Relaxed structures from a DFT study of these cases:
- an O vacancy with added N near the interface of amorphous SiO2 on amorphous InGaZnO4
- an O vacancy near the interface of amorphous SiO2 on amorphous InGaZnO4

They can include metastable forms and reference structures, such as a clean host or a free molecule. Learned potentials proposed many of the starting structures, and made any amorphous part.

A periodic cell (Ga20In20NO149Si35Zn20, charge +1), relaxed in r2SCAN:
245
Lattice="11 0 0 0 11 0 0 0 26.3236" pbc="T T T"
O 6.884 4.546 0.001
Si 9.33 10.062 0.107
O 4.744 10.281 0.052
O 7.635 9.962 0.169
O 6.744 1.888 0.394
O 9.795 0.524 0.474
Zn 8.882 2.127 0.511
O 1.549 7.46 0.51
O 4.654 3.727 0.579
Zn 0.445 5.774 0.592
Ga 6.279 0.149 0.689
O 2.147 2.486 0.738
O 2.096 10.404 0.808
In 5.395 5.794 0.914
O 9.537 6.011 0.986
O 6.614 7.483 1.147
O 9.996 9.011 1.18
In 8.603 7.554 1.87
Ga 0.928 8.707 1.884
Zn 3.023 3.848 1.968
O 9.114 3.23 2.091
In 1.871 0.974 2.195
O 1.08 4.71 2.206
O 6.039 10.796 2.459
O 4.31 5.39 2.673
Zn 4.611 9.37 2.678
O 2.721 8.436 2.829
Ga 10.718 3.586 2.866
O -0.001 7.436 3.064
O 0.735 10.234 3.136
Zn 7.873 2.425 3.249
O 6.033 2.833 3.166
O 3.494 10.911 3.338
O 0.471 2.004 3.396
O 3.165 2.51 3.45
Zn 3.698 6.981 3.737
O 8.17 8.518 3.671
Zn 7.426 10.27 3.749
Ga 5.569 4.503 3.78
O 7.021 5.635 3.887
Zn 0.841 5.875 3.889
In 4.998 1.218 3.977
O 8.572 0.839 4.129
Ga 2.237 9.808 4.147
O 5.159 8.224 4.245
O 10.351 4.49 4.512
In 10.628 0.607 4.713
In 9.982 8.1 4.748
O 2.435 6.149 4.945
Zn 6.857 7.406 4.876
Ga 2.543 2.187 5.177
O 6.19 10.892 5.201
In 8.396 4.881 5.314
O 4.76 4.547 5.421
O 1.714 0.555 5.467
O 7.235 3.177 5.653
O 2.715 9.013 5.701
O 10.557 9.787 5.689
O 8.64 6.873 5.847
O 4.241 1.812 5.947
Zn 5.055 9.354 5.938
O 0.231 6.973 6.105
In 7.753 1.174 6.167
O 1.784 3.569 6.159
Zn 10.837 3.606 6.339
Ga 3.136 4.923 6.263
O 9.964 1.87 6.425
Ga 1.958 7.5 6.476
Ga 5.602 3.515 6.777
O 6.273 8.038 6.9
In 2.142 10.459 7.283
O 9.314 4.696 7.365
O 3.215 6.429 7.39
Ga 10.007 6.586 7.479
N 8.294 10.647 7.521
Zn 10.111 9.728 7.564
O 4.317 10.166 7.602
Ga 4.586 0.992 7.734
O 6.21 1.877 7.676
O 6.404 5.044 7.68
O 3.894 3.89 7.764
Zn 5.23 6.659 7.965
Ga 7.532 8.889 7.968
O 1.635 8.545 8.129
Zn 10.425 1.486 8.316
O 9.223 8.078 8.271
O 2.83 1.258 8.401
O 0.429 10.868 8.416
Ga 2.461 3.06 8.561
Ga 7.83 4.448 8.637
O 8.488 0.544 8.727
O 0.4 6.019 8.682
O 0.57 3.151 8.798
In 2.252 6.963 9.394
O 4.431 7.597 9.494
Ga 6.929 1.239 9.586
Ga 10.754 4.617 9.685
O 6.911 9.154 9.692
O 5.147 0.665 9.758
O 7.056 3.145 9.802
In 4.808 9.568 9.849
O 8.931 5.104 9.96
Zn 0.951 9.665 9.988
O 3.342 3.131 10.309
Zn 5.214 3.878 10.5
O 3.265 5.732 10.714
O 6.158 5.718 10.685
O 2.874 10.12 10.743
O 10.354 10.404 10.815
In 3.098 1.144 10.877
In 8.457 9.616 10.998
O 1.349 8.059 11.077
O 7.732 0.74 11.241
O 9.854 2.659 11.294
O 0.516 5.022 11.315
Ga 7.901 5.912 11.345
Ga 4.714 6.718 11.313
Zn 2.351 4.285 11.553
O 8.907 7.39 11.709
Ga 10.578 0.989 11.751
O 1.278 1.694 11.881
In 7.872 2.78 11.881
O 4.781 8.505 12.024
O 5.706 2.679 12.139
In 0.165 6.956 12.368
Zn 10.657 3.903 12.654
O 7.705 4.705 12.724
In 2.695 8.971 12.738
O 3.6 1.276 12.934
O 7.576 9.48 12.897
O 4.537 5.725 13.11
O 9.932 0.156 13.327
Si 5.118 1.663 13.358
O 2.176 6.931 13.423
O 5.881 0.235 13.473
Zn 7.871 0.325 13.467
O 2.372 4.223 13.485
Ga 5.762 9.247 13.527
O 10.435 8.498 13.638
O 10.257 5.577 13.662
Zn 8.54 7.961 13.662
O 1.383 10.297 13.712
Si 3.079 5.657 13.92
In 1.889 2.024 13.956
O 8.213 2.172 13.996
In 6.001 4.374 13.977
O 10.846 2.705 14.128
Si 10.839 10.004 14.087
O 6.607 7.784 14.445
O 4.08 9.287 14.476
O 5.181 2.623 14.627
Si 9.455 2.599 14.978
Si 9.775 5.517 15.208
O 8.672 6.727 15.423
O 9.099 4.088 15.525
O 3.41 5.687 15.5
O 10.359 10.12 15.641
O 6.393 5.366 15.656
Si 7.014 6.813 15.691
O 2.158 2.061 15.922
O 0.055 5.734 16.146
Si 4.069 9.745 16.059
O 9.687 1.605 16.219
O 5.404 10.642 16.216
O 2.754 10.563 16.487
O 7.902 10.773 16.526
Si 9.497 0.052 16.642
O 4.42 3.777 17.032
Si 3.6 5.151 17.023
Si 2.489 1.056 17.112
O 6.679 7.495 17.109
O 4.236 8.504 17.067
Si 6.505 0.219 17.238
O 6.323 1.825 17.362
O 2.106 4.962 17.644
Si 0.594 5.535 17.649
Si 4.982 2.569 17.923
Si 5.253 7.556 17.893
O 3.807 1.459 17.984
O 4.46 6.157 17.966
O 9.98 10.778 18.148
O 1.279 1.021 18.179
O 0.582 7.016 18.305
O 10.593 4.562 18.477
O 6.382 10.585 18.725
Si 10.949 0.741 19.024
O 10.072 2.08 19.282
O 5.375 3.133 19.396
O 5.684 8.127 19.353
O 2.604 8.133 19.639
Si 10.343 3.592 19.748
Si 1.159 7.402 19.75
Si 5.831 9.655 19.92
O 0.335 0.052 20.424
O 3.131 4.024 20.407
O 4.318 10.006 20.399
O 0.158 8.415 20.516
O 1.35 6.046 20.601
O 0.663 3.527 20.667
Si 4.712 3.876 20.652
O 9.118 4.139 20.684
O 5.259 5.391 20.865
Si 3.322 8.847 20.915
Si 1.787 4.578 21.084
Si 0.604 9.754 21.33
O 6.728 9.809 21.25
O 4.044 7.675 21.791
O 2.16 9.583 21.763
O 4.972 3.032 22.007
Si 5.014 6.418 22.088
Si 8.832 3.977 22.267
O 6.483 6.97 22.436
O 7.55 3.04 22.527
O 1.949 4.673 22.685
O 10.785 9.889 22.694
Si 6.727 10.377 22.786
O 6.055 0.847 22.873
O 8.902 8.053 22.854
Si 6.111 2.445 22.982
O 10.18 3.437 22.978
O 8.548 5.414 23.036
Si 7.861 6.891 23.228
O 8.297 10.612 23.154
O 4.388 5.556 23.345
Si 9.424 9.495 23.417
O 6.039 9.377 23.834
Si 2.935 5.039 23.893
O 5.781 2.899 24.511
Si 10.58 3.435 24.55
O 2.352 6.326 24.708
O 0.736 2.34 24.82
O 2.973 3.686 24.809
O 7.583 6.931 24.841
O 9.727 9.425 24.997
O 2.983 0.908 25.133
O 2.823 9.067 25.067
O 10.906 4.914 25.179
O 9.126 3.159 25.267
Si 2.243 2.356 25.435
In 8.708 5.255 25.61
In 6.166 8.444 25.618
Si 2.743 7.553 25.691
Si 3.142 10.454 25.887
Si 5.958 3.207 26.084
O 4.298 7.261 26.172

A periodic cell (Ga20In20NO149Si35Zn20, charge +2, net moment 1 μB), relaxed in r2SCAN:
245
Lattice="11 0 0 0 11 0 0 0 26.3236" pbc="T T T"
O 6.913 4.492 0.004
O 7.632 9.913 0.25
Si 9.33 10.03 0.169
O 4.697 10.225 0.198
O 6.726 1.844 0.407
Zn 8.861 2.101 0.536
Zn 0.428 5.626 0.528
O 1.538 7.324 0.541
O 9.769 0.489 0.566
O 4.667 3.718 0.573
Ga 6.273 0.112 0.742
O 2.171 2.564 0.679
In 5.418 5.752 0.904
O 9.532 5.986 0.875
O 2.042 10.44 0.898
O 6.627 7.427 1.165
O 10.016 8.965 1.24
Zn 3.026 3.893 1.947
In 8.602 7.444 1.909
Ga 0.777 8.418 1.923
In 1.99 1.091 2.137
O 9.055 3.209 2.127
O 1.059 4.644 2.196
O 6.003 10.829 2.528
O 4.279 5.39 2.673
Zn 4.578 9.405 2.687
Ga 10.697 3.506 2.836
O 2.444 8.413 2.896
O 10.768 7.216 3.042
O 0.412 1.851 3.236
O 5.956 2.825 3.188
Zn 7.806 2.433 3.308
O 3.38 10.87 3.36
O 3.104 2.513 3.455
Zn 3.596 6.973 3.696
O 8.119 8.538 3.666
Ga 5.539 4.507 3.789
O 0.281 9.804 3.828
O 7.005 5.635 3.876
Zn 0.785 5.789 3.885
Zn 7.366 10.286 3.873
In 4.986 1.174 4.028
O 8.496 0.864 4.213
O 5.06 8.195 4.178
Ga 2.114 9.792 4.204
O 10.387 4.407 4.5
In 10.555 0.62 4.698
In 9.957 8.245 4.702
Zn 6.801 7.402 4.833
O 2.363 6.129 4.96
Ga 2.512 2.157 5.196
In 8.428 4.915 5.281
O 6.106 10.839 5.291
O 1.64 0.522 5.458
O 4.751 4.573 5.45
O 7.242 3.208 5.6
O 2.744 9.03 5.741
O 8.658 6.922 5.822
O 4.198 1.816 5.918
Zn 4.983 9.291 5.962
O 0.186 7.292 6.12
O 9.637 9.94 6.166
O 10.097 1.84 6.333
O 1.857 3.546 6.263
Ga 3.158 4.951 6.313
In 7.916 1.349 6.353
Zn 10.885 3.607 6.387
Ga 1.975 7.497 6.451
Ga 5.662 3.573 6.765
N 8.459 10.252 6.768
O 6.239 7.921 6.877
O 9.432 4.709 7.226
In 2.117 10.497 7.323
O 3.092 6.409 7.436
Ga 9.997 6.52 7.387
O 6.143 1.852 7.622
O 4.288 10.165 7.626
Ga 4.521 0.998 7.679
O 6.587 4.949 7.701
Ga 7.635 8.753 7.751
O 3.992 3.894 7.89
O 1.542 8.595 8.118
Zn 10.623 9.174 8.132
O 2.762 1.279 8.247
O 9.217 7.945 8.345
Zn 10.357 1.556 8.365
Zn 5.65 6.642 8.357
O 0.341 10.902 8.439
O 8.485 2.181 8.457
Ga 2.384 3.037 8.494
Ga 7.973 4.036 8.608
O 0.424 6.081 8.634
O 0.534 3.205 8.742
In 2.301 6.988 9.393
O 6.995 9.422 9.363
Ga 6.797 1.528 9.48
O 4.373 7.71 9.475
Ga 10.801 4.679 9.648
O 5.039 0.771 9.73
Zn 4.847 4.152 9.835
In 4.847 9.663 9.776
O 6.637 3.361 9.931
O 8.97 4.956 9.881
O 3.141 3.096 10.258
Zn 1.042 9.868 10.292
O 6.333 6.245 10.397
O 3.531 5.615 10.559
O 2.912 10.198 10.81
O 10.321 10.493 10.844
O 7.686 0.777 10.899
In 8.377 9.728 10.931
O 1.409 8.06 11.048
In 3.229 1.213 11.064
Ga 7.968 5.918 11.185
O 0.567 5.058 11.289
Ga 4.82 6.787 11.33
O 9.791 2.634 11.415
Zn 2.392 4.346 11.539
O 8.993 7.388 11.623
Ga 10.592 1.034 11.891
In 7.761 2.722 11.869
O 1.317 1.672 11.984
O 4.833 8.579 12.018
O 5.712 2.553 12.343
In 0.171 6.986 12.347
Zn 10.597 3.942 12.622
O 7.619 4.729 12.556
In 2.773 8.981 12.799
O 7.613 9.544 12.838
O 3.633 1.168 13.131
O 4.597 5.792 13.065
O 9.941 0.125 13.417
O 2.224 6.933 13.376
O 2.476 4.243 13.459
Zn 8.537 7.938 13.545
Ga 5.804 9.262 13.549
Si 5.15 1.603 13.572
O 10.255 5.589 13.636
O 5.969 0.196 13.684
O 10.424 8.464 13.667
O 1.386 10.219 13.715
Zn 7.939 0.257 13.825
In 5.995 4.308 13.914
Si 3.15 5.689 13.904
In 1.927 2.119 14.032
O 8.241 2.175 14.012
O 10.873 2.747 14.119
Si 10.859 9.951 14.139
O 6.675 7.801 14.382
O 4.122 9.253 14.517
O 5.165 2.619 14.798
Si 9.492 2.62 14.982
Si 9.792 5.536 15.195
O 8.687 6.73 15.412
O 9.123 4.105 15.524
O 3.468 5.695 15.483
O 6.399 5.369 15.554
Si 7.033 6.806 15.635
O 10.402 10.086 15.698
O 2.098 2.092 16.008
O 0.081 5.761 16.12
Si 4.077 9.739 16.096
O 9.75 1.605 16.205
O 5.42 10.612 16.284
O 7.926 10.818 16.443
O 2.766 10.588 16.463
Si 9.534 0.062 16.653
Si 3.624 5.16 17.021
O 6.66 7.503 17.036
O 4.423 3.779 17.069
O 4.209 8.504 17.111
Si 2.485 1.052 17.153
Si 6.545 0.216 17.257
O 6.342 1.814 17.388
O 2.12 5.003 17.619
Si 0.606 5.569 17.631
Si 4.995 2.561 17.937
Si 5.271 7.557 17.883
O 3.818 1.45 18.001
O 4.492 6.154 17.965
O 1.296 0.942 18.241
O 9.943 10.8 18.179
O 0.586 7.049 18.291
O 10.606 4.591 18.458
O 6.503 10.564 18.742
Si 10.936 0.74 19.062
O 10.09 2.107 19.266
O 5.746 8.117 19.334
O 5.4 3.113 19.413
O 2.618 8.168 19.616
Si 10.353 3.621 19.728
Si 1.179 7.427 19.733
Si 5.892 9.638 19.919
O 3.14 4.007 20.385
O 4.37 10.011 20.357
O 0.261 0.063 20.484
O 0.183 8.423 20.531
Si 4.719 3.867 20.65
O 1.394 6.063 20.563
O 0.664 3.557 20.656
O 9.122 4.159 20.669
O 5.258 5.386 20.853
Si 3.346 8.879 20.884
Si 1.807 4.593 21.055
O 6.749 9.768 21.281
Si 0.613 9.758 21.357
O 2.19 9.631 21.733
O 4.065 7.7 21.762
O 4.963 3.031 22.018
Si 5.027 6.434 22.058
Si 8.832 3.959 22.244
O 6.507 6.976 22.393
O 7.543 3.035 22.503
O 1.968 4.698 22.656
O 10.827 9.84 22.753
Si 6.746 10.36 22.808
O 6.076 0.832 22.857
O 8.928 8.025 22.901
Si 6.113 2.429 22.969
O 10.167 3.382 22.953
O 8.553 5.387 23.056
Si 7.858 6.875 23.221
O 8.318 10.581 23.184
O 4.41 5.584 23.332
Si 9.449 9.47 23.46
Si 2.963 5.035 23.86
O 6.042 9.395 23.888
O 5.799 2.868 24.508
Si 10.592 3.357 24.515
O 3.017 3.653 24.737
O 2.374 6.293 24.718
O 0.774 2.281 24.768
O 7.536 6.888 24.826
O 10.928 4.84 25.122
O 9.722 9.406 25.054
O 3.009 0.871 25.191
O 2.767 9.041 25.178
O 9.156 3.081 25.268
Si 2.277 2.346 25.384
In 8.702 5.195 25.522
In 6.187 8.404 25.638
Si 2.737 7.498 25.73
Si 3.107 10.429 25.98
Si 5.967 3.171 26.079
O 4.293 7.239 26.22

A periodic cell (Ga20In20NO149Si35Zn20, charge +1, net moment 2 μB), relaxed in r2SCAN:
245
Lattice="11 0 0 0 11 0 0 0 26.3236" pbc="T T T"
O 6.887 4.537 0.005
Si 9.328 10.081 0.12
O 4.736 10.278 0.128
O 7.634 9.959 0.195
O 6.732 1.881 0.411
O 9.777 0.546 0.482
O 1.547 7.464 0.526
Zn 8.851 2.144 0.569
O 4.653 3.732 0.58
Zn 0.445 5.779 0.582
Ga 6.291 0.146 0.749
O 2.155 2.502 0.742
O 2.07 10.413 0.837
In 5.404 5.787 0.919
O 9.538 6.032 0.985
O 6.608 7.486 1.167
O 10.009 9.035 1.191
In 8.606 7.58 1.869
Ga 0.919 8.719 1.895
Zn 3.017 3.86 1.974
In 1.895 1.002 2.211
O 9.07 3.235 2.151
O 1.073 4.722 2.195
O 6.092 10.79 2.523
O 4.309 5.382 2.679
Zn 4.657 9.363 2.683
O 2.724 8.442 2.823
Ga 10.706 3.595 2.856
O 10.98 7.472 3.093
O 6.012 2.818 3.183
O 0.73 10.219 3.199
O 3.527 10.918 3.317
O 0.455 2.002 3.357
Zn 7.869 2.451 3.382
O 3.147 2.523 3.46
Zn 3.672 6.969 3.718
O 8.152 8.537 3.665
Ga 5.563 4.492 3.786
O 7.024 5.618 3.879
Zn 0.824 5.898 3.869
Zn 7.434 10.292 3.913
In 5.049 1.179 4.026
Ga 2.288 9.813 4.137
O 8.566 0.861 4.256
O 5.13 8.195 4.251
O 10.375 4.524 4.491
In 10.658 0.576 4.683
Zn 6.821 7.384 4.834
In 9.944 8.159 4.766
O 2.426 6.135 4.947
Ga 2.566 2.196 5.187
In 8.417 4.946 5.331
O 6.146 10.819 5.307
O 1.756 0.539 5.427
O 4.781 4.58 5.453
O 7.278 3.195 5.592
O 2.68 9.007 5.71
O 10.353 9.839 5.84
O 4.276 1.875 5.928
O 8.578 6.955 5.868
Zn 5.027 9.264 5.985
O 0.191 7.003 6.084
O 10.181 1.866 6.327
O 1.889 3.559 6.288
Zn 10.908 3.66 6.3
Ga 3.183 4.974 6.304
In 8.036 1.393 6.373
Ga 1.928 7.484 6.444
Ga 5.651 3.518 6.749
O 6.184 7.86 6.947
N 8.091 10.355 7.09
O 9.45 4.719 7.253
In 2.088 10.493 7.28
O 3.079 6.42 7.441
Ga 10.042 6.515 7.484
O 6.172 1.826 7.633
O 4.269 10.139 7.6
Ga 4.545 0.966 7.666
O 6.587 4.906 7.691
Zn 10.476 9.405 7.745
Ga 7.577 8.637 7.844
O 4.016 3.919 7.906
O 1.452 8.594 8.073
O 2.786 1.276 8.222
Zn 5.552 6.567 8.338
O 9.265 8.01 8.318
Zn 10.416 1.617 8.356
O 8.525 2.199 8.46
Ga 2.415 3.042 8.475
O 0.359 10.949 8.478
Ga 7.976 4.028 8.608
O 0.415 6.07 8.733
O 0.578 3.209 8.795
In 2.264 6.996 9.386
Ga 6.805 1.502 9.461
O 4.333 7.677 9.494
O 6.942 9.216 9.498
O 5.047 0.725 9.715
Ga 10.792 4.639 9.696
In 4.821 9.628 9.775
O 6.652 3.326 9.942
Zn 4.865 4.146 9.856
O 8.957 4.949 9.898
Zn 0.976 9.785 10.13
O 3.165 3.071 10.261
O 6.263 6.135 10.417
O 3.472 5.6 10.567
O 2.868 10.158 10.763
O 7.688 0.73 10.873
In 8.381 9.666 10.945
O 10.31 10.425 10.867
In 3.181 1.168 11.008
O 1.377 8.049 11.06
Ga 7.921 5.878 11.198
O 0.543 5.018 11.339
Ga 4.767 6.76 11.328
O 9.778 2.599 11.422
Zn 2.374 4.305 11.535
O 8.948 7.346 11.643
Ga 10.576 0.981 11.861
In 7.748 2.687 11.854
O 1.291 1.649 11.969
O 4.792 8.549 12.025
O 5.708 2.53 12.345
In 0.143 6.956 12.347
Zn 10.572 3.905 12.646
O 7.607 4.688 12.576
In 2.721 8.97 12.756
O 7.589 9.513 12.855
O 3.611 1.134 13.083
O 4.567 5.761 13.071
O 9.922 0.11 13.418
O 2.194 6.911 13.379
O 2.451 4.213 13.463
Ga 5.769 9.233 13.542
Si 5.117 1.57 13.55
Zn 8.509 7.907 13.558
O 5.941 0.168 13.674
O 10.228 5.566 13.653
O 10.398 8.442 13.669
O 1.365 10.201 13.736
Zn 7.914 0.234 13.796
In 5.962 4.267 13.903
Si 3.117 5.665 13.901
In 1.909 2.08 14.004
O 8.217 2.145 14.019
O 10.856 2.723 14.143
Si 10.832 9.931 14.137
O 6.634 7.769 14.387
O 4.084 9.239 14.51
O 5.108 2.58 14.784
Si 9.467 2.592 14.987
Si 9.759 5.507 15.204
O 8.65 6.699 15.419
O 9.093 4.074 15.536
O 6.365 5.329 15.548
O 3.427 5.681 15.486
Si 6.994 6.769 15.632
O 10.367 10.062 15.699
O 2.103 2.071 15.979
O 0.041 5.734 16.14
Si 4.048 9.722 16.084
O 9.721 1.583 16.218
O 5.385 10.606 16.277
O 2.739 10.565 16.478
O 7.896 10.798 16.454
Si 9.503 0.039 16.654
Si 3.593 5.142 17.017
O 6.631 7.459 17.04
Si 2.466 1.042 17.139
O 4.401 3.767 17.063
O 4.191 8.489 17.104
Si 6.511 0.205 17.248
O 6.313 1.805 17.39
O 2.092 4.969 17.624
Si 0.581 5.54 17.641
Si 4.966 2.553 17.939
Si 5.242 7.536 17.881
O 3.789 1.443 18.005
O 4.45 6.139 17.969
O 1.26 0.959 18.211
O 9.92 10.785 18.182
O 0.574 7.021 18.3
O 10.587 4.57 18.483
O 6.465 10.554 18.732
Si 10.917 0.735 19.05
O 10.066 2.092 19.286
O 5.722 8.103 19.329
O 5.366 3.115 19.413
O 2.607 8.126 19.626
Si 1.16 7.401 19.743
Si 10.34 3.602 19.757
Si 5.865 9.626 19.909
O 4.342 9.991 20.349
O 3.128 4.024 20.422
O 0.279 0.055 20.46
O 0.167 8.417 20.515
O 1.349 6.047 20.595
O 0.659 3.53 20.675
Si 4.709 3.87 20.664
O 9.119 4.148 20.701
O 5.261 5.385 20.871
Si 3.333 8.851 20.887
Si 1.783 4.582 21.092
Si 0.607 9.751 21.339
O 6.728 9.776 21.262
O 2.177 9.608 21.729
O 4.054 7.685 21.773
O 4.967 3.03 22.023
Si 5.014 6.421 22.086
Si 8.83 3.975 22.283
O 6.483 6.968 22.445
O 7.548 3.038 22.533
O 1.937 4.69 22.693
O 10.814 9.849 22.724
Si 6.738 10.369 22.789
O 6.066 0.84 22.861
O 8.905 8.042 22.874
Si 6.111 2.437 22.988
O 10.171 3.426 22.999
O 8.543 5.408 23.06
O 8.314 10.604 23.135
Si 7.855 6.887 23.246
O 4.379 5.569 23.345
Si 9.434 9.486 23.428
Si 2.93 5.047 23.899
O 6.052 9.386 23.855
O 5.784 2.883 24.519
Si 10.579 3.424 24.57
O 2.352 6.33 24.726
O 0.745 2.336 24.827
O 2.977 3.687 24.804
O 7.572 6.929 24.857
O 9.717 9.435 25.012
O 2.83 9.074 25.102
O 2.996 0.906 25.167
O 10.908 4.91 25.183
O 9.134 3.152 25.305
Si 2.252 2.36 25.443
In 8.709 5.252 25.618
In 6.167 8.449 25.637
Si 2.745 7.554 25.712
Si 3.141 10.457 25.932
Si 5.956 3.199 26.092
O 4.3 7.258 26.188

A periodic cell (Ga20In20NO149Si35Zn20, charge +3, net moment 2 μB), relaxed in r2SCAN:
245
Lattice="11 0 0 0 11 0 0 0 26.3236" pbc="T T T"
O 6.891 4.479 0.046
Si 9.306 10.04 0.149
O 7.602 9.914 0.242
O 6.667 1.83 0.405
O 4.569 10.214 0.374
Zn 8.82 2.093 0.503
Zn 0.435 5.646 0.505
O 9.737 0.494 0.573
O 4.628 3.734 0.581
O 1.561 7.312 0.579
Ga 6.223 0.093 0.748
O 2.128 2.524 0.694
In 5.419 5.751 0.95
O 9.546 5.964 0.928
O 1.893 10.35 0.941
O 6.655 7.412 1.174
O 10.009 8.976 1.212
Zn 3.026 3.878 1.928
In 8.633 7.465 1.914
Ga 0.824 8.528 1.877
O 9.055 3.226 2.081
In 1.933 1.074 2.152
O 1.069 4.644 2.173
O 5.996 10.852 2.547
Zn 4.512 9.43 2.61
O 4.265 5.414 2.709
Ga 10.683 3.531 2.814
O 2.478 8.452 2.916
O 10.816 7.292 3.037
Zn 7.793 2.425 3.218
O 5.956 2.865 3.207
O 0.401 1.892 3.263
O 3.106 2.534 3.448
O 3.352 10.911 3.353
Zn 3.597 7.006 3.724
O 8.124 8.553 3.68
Ga 5.531 4.537 3.821
Zn 0.811 5.817 3.785
O 0.291 9.863 3.817
O 6.997 5.668 3.9
Zn 7.359 10.306 3.864
In 4.968 1.202 4.008
O 8.471 0.902 4.184
O 5.053 8.258 4.179
Ga 2.113 9.826 4.227
O 10.393 4.46 4.476
In 10.529 0.662 4.712
In 9.982 8.277 4.69
Zn 6.793 7.437 4.811
O 2.29 6.202 4.993
Ga 2.501 2.191 5.175
In 8.441 4.924 5.26
O 6.114 10.912 5.306
O 1.633 0.568 5.47
O 4.729 4.641 5.475
O 7.198 3.275 5.653
O 8.739 6.917 5.829
O 2.744 9.08 5.78
O 4.188 1.852 5.924
Zn 5.005 9.332 5.95
O 9.575 10 6.091
O 1.838 3.571 6.249
In 7.83 1.376 6.316
O 10.006 1.923 6.297
Ga 3.118 4.982 6.317
O 0.16 7.631 6.334
Zn 10.872 3.651 6.379
Ga 1.982 7.545 6.469
N 8.427 10.31 6.739
Ga 5.633 3.613 6.781
O 6.269 7.946 6.861
O 9.391 4.72 7.246
In 2.154 10.546 7.331
O 3.061 6.437 7.448
Ga 9.951 6.549 7.431
O 4.341 10.205 7.635
Ga 4.558 1.03 7.657
O 6.136 1.92 7.69
Ga 7.636 8.824 7.736
O 6.522 4.934 7.829
O 3.949 3.919 7.88
Zn 10.662 9.164 7.924
O 0.305 10.934 8.243
O 2.826 1.279 8.347
Zn 10.329 1.56 8.278
O 1.629 8.692 8.305
Zn 5.696 6.696 8.367
O 9.188 8.006 8.388
O 8.468 2.157 8.536
Ga 2.375 3.046 8.496
Ga 7.975 4.021 8.623
O 0.399 6.078 8.636
O 0.532 3.198 8.714
O 7.027 9.564 9.334
In 2.319 6.962 9.411
O 4.401 7.739 9.467
Ga 6.867 1.5 9.606
Ga 10.822 4.65 9.675
O 5.123 0.77 9.846
Zn 4.879 4.158 9.75
In 4.872 9.684 9.791
O 8.983 4.938 9.902
O 6.654 3.352 10.041
Zn 1.086 9.731 10.146
O 3.163 3.114 10.256
O 6.425 6.409 10.382
O 3.639 5.616 10.517
O 10.353 10.431 10.656
In 8.494 9.514 10.838
O 2.917 10.172 10.805
In 3.191 1.194 10.947
O 7.811 0.852 11.107
Ga 8.033 6.004 11.141
O 1.483 8.021 11.104
O 0.678 5.063 11.256
Ga 4.865 6.842 11.292
O 9.95 2.724 11.378
Zn 2.54 4.377 11.562
O 9.097 7.431 11.585
Ga 10.552 0.997 11.665
O 1.305 1.523 11.915
In 7.937 2.924 11.86
O 4.842 8.601 12.03
In 0.248 6.934 12.372
O 5.802 2.684 12.543
O 7.63 4.88 12.548
Zn 10.991 3.857 12.699
O 7.581 9.461 12.703
In 2.784 9.008 12.785
O 3.675 1.155 13.035
O 4.583 5.869 13.053
O 9.962 0.095 13.234
Zn 7.943 0.334 13.266
O 2.419 4.349 13.441
O 2.227 7.031 13.475
Si 5.15 1.54 13.555
O 10.328 5.519 13.604
Zn 8.576 7.967 13.561
O 10.478 8.467 13.618
Ga 5.824 9.243 13.562
O 6.004 0.187 13.673
O 1.387 10.301 13.812
O 8.288 2.173 13.897
In 6.015 4.491 13.852
Si 3.13 5.741 13.92
In 1.773 1.524 14.006
Si 10.81 9.97 14.089
O 10.94 2.623 14.174
O 6.736 7.86 14.467
O 4.124 9.291 14.518
O 5.21 2.68 14.728
Si 9.493 2.566 14.939
Si 9.843 5.483 15.156
O 8.749 6.7 15.359
O 9.138 4.065 15.452
O 3.534 5.696 15.481
O 6.443 5.383 15.561
O 10.279 10.098 15.607
Si 7.111 6.812 15.678
O 2.386 1.916 15.853
O 0.115 5.686 16.104
Si 4.095 9.679 16.13
O 9.637 1.568 16.188
O 5.376 10.641 16.313
O 2.762 10.446 16.607
O 7.878 10.72 16.613
Si 9.462 0.027 16.658
O 4.447 3.719 16.997
Si 3.664 5.127 17.007
Si 2.545 0.986 17.15
O 6.773 7.421 17.125
O 4.321 8.398 17.06
Si 6.5 0.19 17.331
O 6.332 1.801 17.409
O 2.161 4.971 17.602
Si 0.63 5.503 17.622
Si 5.345 7.48 17.916
Si 4.992 2.549 17.964
O 4.561 6.073 17.976
O 1.267 1.068 18.12
O 3.824 1.43 18.052
O 10.024 10.748 18.131
O 0.563 6.978 18.286
O 10.649 4.5 18.436
O 6.375 10.575 18.823
Si 10.973 0.729 19.008
O 10.071 2.047 19.274
O 5.364 3.159 19.414
O 5.737 8.083 19.37
Si 10.365 3.56 19.726
Si 1.094 7.375 19.748
O 2.563 8.063 19.654
Si 5.807 9.602 19.978
O 0.399 0.04 20.394
O 3.134 4.123 20.406
O 4.273 9.929 20.391
O 0.102 8.418 20.488
O 9.128 4.12 20.644
O 1.23 6.028 20.624
O 0.68 3.485 20.655
Si 4.703 3.898 20.671
O 5.325 5.378 20.912
Si 3.273 8.783 20.927
Si 1.756 4.583 21.087
Si 0.573 9.737 21.321
O 6.643 9.74 21.352
O 4.015 7.626 21.809
O 2.113 9.509 21.788
O 4.913 3.019 22.016
Si 5.015 6.401 22.121
Si 8.806 3.943 22.216
O 7.504 3.032 22.478
O 6.455 7.006 22.511
O 1.925 4.668 22.69
O 10.72 9.918 22.666
O 6.008 0.843 22.888
O 10.135 3.365 22.941
O 8.903 8.036 22.89
Si 6.654 10.363 22.864
Si 6.075 2.441 22.97
O 8.536 5.382 22.997
Si 7.869 6.858 23.225
O 8.226 10.575 23.229
O 4.386 5.519 23.366
Si 9.396 9.493 23.439
Si 2.939 4.969 23.889
O 5.933 9.447 23.984
O 5.778 2.904 24.509
Si 10.546 3.343 24.503
O 2.983 3.571 24.742
O 0.71 2.254 24.785
O 2.37 6.215 24.786
O 7.602 6.869 24.846
O 9.712 9.436 25.029
O 10.886 4.821 25.128
O 2.914 0.797 25.248
O 9.098 3.077 25.242
O 2.741 8.994 25.207
Si 2.212 2.291 25.4
In 8.692 5.175 25.582
In 6.226 8.348 25.639
Si 2.749 7.451 25.755
Si 3.016 10.367 26.044
Si 5.928 3.175 26.086
O 4.313 7.22 26.226
